Relaxed structures: Im-3m Ta(100) on Pnma Ba3GeO(010)

5 cells of Ta(100) on 1 of Ba3GeO(010), with [012] along [001]; the film is strained by +3.0% and +1.9% in the plane and −3.3% along its normal. The learned potential PET-MAD placed the film on the substrate, for up to three pairs of terminations. DFT then relaxed up to 6 Å on each side of the interface, with the rest of the substrate held and the rest of the film rigid, and the same atoms of each slab alone.

The interface (Ba30Ge10O10Ta35), relaxed in r2SCAN+rVV10:
85
Lattice="7.5074 0 0 0 7.5859 0 0 0 51.2" pbc="T T F"
O 4.145 3.684 6.832
Ba 5.199 1.669 6.894
Ba 5.694 5.381 7.002
Ba 2.91 3.92 8.972
Ge 7.208 3.423 9.13
Ba 0.664 0.147 9.152
Ge 3.862 7.307 9.229
Ba 5.333 1.646 11.384
Ba 5.843 5.399 11.36
O 0.057 7.572 11.714
O 3.684 3.782 11.809
Ba 1.61 2.164 12.204
Ba 2.143 5.957 12.204
Ge 3.682 0.236 14.477
Ba 4.296 3.687 14.477
Ge 0.071 4.029 14.477
Ba 6.965 7.48 14.477
Ba 1.61 2.164 16.75
Ba 2.143 5.957 16.75
O 0 0 17.152
O 3.754 3.793 17.152
Ba 5.364 1.629 17.555
Ba 5.897 5.422 17.555
Ba 0.542 0.106 19.828
Ge 7.436 3.557 19.828
Ba 3.212 3.899 19.828
Ge 3.825 7.35 19.828
Ba 5.364 1.629 22.1
Ba 5.897 5.422 22.1
O 0 0 22.503
O 3.754 3.793 22.503
Ba 1.61 2.164 22.905
Ba 2.143 5.957 22.905
Ge 3.682 0.236 25.178
Ba 4.296 3.687 25.178
Ge 0.071 4.029 25.178
Ba 6.965 7.48 25.178
Ba 1.61 2.164 27.451
Ba 2.143 5.957 27.451
O 0.061 0.014 27.931
O 3.697 3.81 27.863
Ba 5.37 1.707 28.194
Ba 5.84 5.488 28.216
Ge 7.31 3.485 30.34
Ge 3.851 7.323 30.291
Ba 0.744 0.194 30.569
Ba 2.949 4.009 30.716
Ba 5.249 1.6 32.5
Ba 5.99 5.42 32.472
O 4.117 3.805 33.06
Ta 3.846 3.931 34.955
Ta 2.421 0.791 35.184
Ta 7.129 2.355 35.236
Ta 0.984 5.338 35.21
Ta 5.361 6.975 35.332
Ta 4.688 1.682 36.522
Ta 6.175 4.629 36.514
Ta 0.203 0.066 36.582
Ta 1.722 3.105 36.623
Ta 3.151 6.155 36.621
Ta 2.434 0.857 38.23
Ta 6.94 2.381 38.204
Ta 3.952 3.882 38.205
Ta 0.93 5.413 38.221
Ta 5.437 6.933 38.203
Ta 0.189 0.107 39.827
Ta 4.694 1.624 39.827
Ta 1.691 3.142 39.827
Ta 6.195 4.659 39.827
Ta 3.192 6.176 39.827
Ta 2.442 0.866 41.449
Ta 6.946 2.383 41.449
Ta 3.943 3.9 41.449
Ta 0.94 5.417 41.449
Ta 5.445 6.934 41.449
Ta 0.185 0.108 43.089
Ta 4.69 1.625 43.089
Ta 1.687 3.142 43.089
Ta 6.191 4.659 43.089
Ta 3.188 6.177 43.089
Ta 2.436 0.867 44.464
Ta 6.94 2.384 44.464
Ta 3.937 3.901 44.464
Ta 0.934 5.419 44.464
Ta 5.439 6.936 44.464

The strained slab of Im-3m Ta(100) alone (Ta35), relaxed in r2SCAN+rVV10:
35
Lattice="7.5074 0 0 0 7.5859 0 0 0 22.4" pbc="T T F"
Ta 2.439 0.869 6.575
Ta 6.944 2.386 6.575
Ta 3.941 3.904 6.576
Ta 0.939 5.422 6.575
Ta 5.442 6.938 6.575
Ta 0.188 0.111 7.94
Ta 4.693 1.628 7.94
Ta 1.69 3.145 7.94
Ta 6.194 4.662 7.939
Ta 3.191 6.179 7.94
Ta 2.442 0.87 9.563
Ta 6.947 2.388 9.562
Ta 3.944 3.905 9.562
Ta 0.94 5.422 9.562
Ta 5.445 6.939 9.562
Ta 0.192 0.113 11.196
Ta 4.697 1.63 11.196
Ta 1.694 3.148 11.196
Ta 6.198 4.665 11.196
Ta 3.195 6.182 11.196
Ta 2.445 0.872 12.817
Ta 6.949 2.389 12.817
Ta 3.946 3.906 12.817
Ta 0.943 5.423 12.817
Ta 5.448 6.941 12.817
Ta 0.188 0.114 14.458
Ta 4.693 1.631 14.458
Ta 1.69 3.148 14.458
Ta 6.194 4.665 14.458
Ta 3.191 6.183 14.458
Ta 2.439 0.873 15.832
Ta 6.943 2.39 15.832
Ta 3.94 3.907 15.832
Ta 0.937 5.425 15.832
Ta 5.442 6.942 15.832
